Relaxed crystal structures

KNiAu3(CN)6 (P312), relaxed in r2SCAN:
{"group": "P312", "cell": {"a": 6.816, "c": 7.67}, "sites": [["K", "1a", 0, 0, 0], ["Ni", "1c", "1/3", "2/3", 0], ["Au", "3k", 0.829, 0.171, 0.5], ["C", "6l", 0.3397, 0.0092, 0.2853], ["N", "6l", 0.0925, 0.4267, 0.1623]]}

LaAuCN2 (P21/m), relaxed in r2SCAN:
{"group": "P2_1/m", "cell": {"a": 5.34, "b": 4.001, "c": 8.522, "beta": 110.97}, "sites": [["La", "2e", 0.012, 0.25, 0.2229], ["Au", "2e", 0.3136, 0.75, 0.5205], ["C", "2e", 0.4616, 0.75, 0.1376], ["N", "2e", 0.2188, 0.75, 0.1121], ["N", "2e", 0.6988, 0.75, 0.1585]]}

La(CN2)F (P21/m), relaxed in r2SCAN:
{"group": "P2_1/m", "cell": {"a": 5.399, "b": 3.984, "c": 6.478, "beta": 104.59}, "sites": [["La", "2e", 0.1845, 0.25, 0.2976], ["F", "2e", 0.16, 0.75, 0.5259], ["C", "2e", 0.6623, 0.75, 0.1827], ["N", "2e", 0.8473, 0.75, 0.1047], ["N", "2e", 0.4876, 0.75, 0.2723]]}

La3BN2(CN2)3 (P2/m), relaxed in r2SCAN:
{"group": "P2/m", "cell": {"a": 5.733, "b": 3.741, "c": 12.791, "beta": 78.57}, "sites": [["La", "1a", 0, 0, 0], ["La", "2n", 0.1524, 0.5, 0.2644], ["B", "1e", 0.5, 0.5, 0], ["C", "1c", 0, 0, 0.5], ["C", "2m", 0.6743, 0, 0.2211], ["N", "2n", 0.2656, 0.5, 0.0437], ["N", "2m", 0.8943, 0, 0.2012], ["N", "2m", 0.4593, 0, 0.2369], ["N", "2m", 0.0404, 0, 0.4023]]}

La2(CN2)3 (C2/m), relaxed in r2SCAN:
{"group": "C2/m", "cell": {"a": 18.901, "b": 3.69, "c": 5.598, "beta": 91.49}, "sites": [["La", "4i", 0.6524, 0, 0.8866], ["C", "2a", 0, 0, 0], ["C", "4i", 0.1893, 0, 0.3706], ["N", "4i", 0.0635, 0, 0.9628], ["N", "4i", 0.2101, 0, 0.163], ["N", "4i", 0.1681, 0, 0.5737]]}

La2O(CN2)2 (C2/m), relaxed in r2SCAN:
{"group": "C2/m", "cell": {"a": 15.683, "b": 3.742, "c": 11.795, "beta": 124.51}, "sites": [["La", "4i", 0.377, 0, 0.0688], ["La", "4i", 0.1757, 0, 0.679], ["O", "4i", 0.1947, 0, 0.8888], ["C", "4i", 0.5448, 0, 0.4157], ["C", "4i", 0.9005, 0, 0.8388], ["N", "4i", 0.4501, 0, 0.33], ["N", "4i", 0.6377, 0, 0.5049], ["N", "4i", 0.8176, 0, 0.8309], ["N", "4i", 0.9827, 0, 0.8516]]}

La2O(CN2)2 (Pm), relaxed in r2SCAN:
{"group": "Pm", "cell": {"a": 5.382, "b": 3.806, "c": 6.673, "beta": 103.76}, "sites": [["La", "1a", 0.181, 0, 0.305], ["La", "1b", 0.8314, 0.5, 0.7102], ["O", "1b", 0.0871, 0.5, 0.4933], ["C", "1b", 0.6726, 0.5, 0.1883], ["N", "1b", 0.8361, 0.5, 0.0888], ["N", "1b", 0.5196, 0.5, 0.2994], ["C", "1a", 0.3477, 0, 0.7974], ["N", "1a", 0.1705, 0, 0.8839], ["N", "1a", 0.5174, 0, 0.7023]]}

LaH(CN2) (P21/m), relaxed in PBEsol:
{"group": "P2_1/m", "cell": {"a": 5.384, "b": 3.819, "c": 6.403, "beta": 104.98}, "sites": [["La", "2e", 0.1811, 0.25, 0.3004], ["H", "2e", 0.1303, 0.75, 0.5082], ["C", "2e", 0.6661, 0.75, 0.1978], ["N", "2e", 0.8404, 0.75, 0.1054], ["N", "2e", 0.496, 0.75, 0.2957]]}
